Relaxed crystal structures

CoBe (Pm-3m), relaxed in revTPSS:
{"group": "Pm-3m", "cell": {"a": 2.565}, "sites": [["Co", "1a", 0, 0, 0], ["Be", "1b", 0.5, 0.5, 0.5]]}
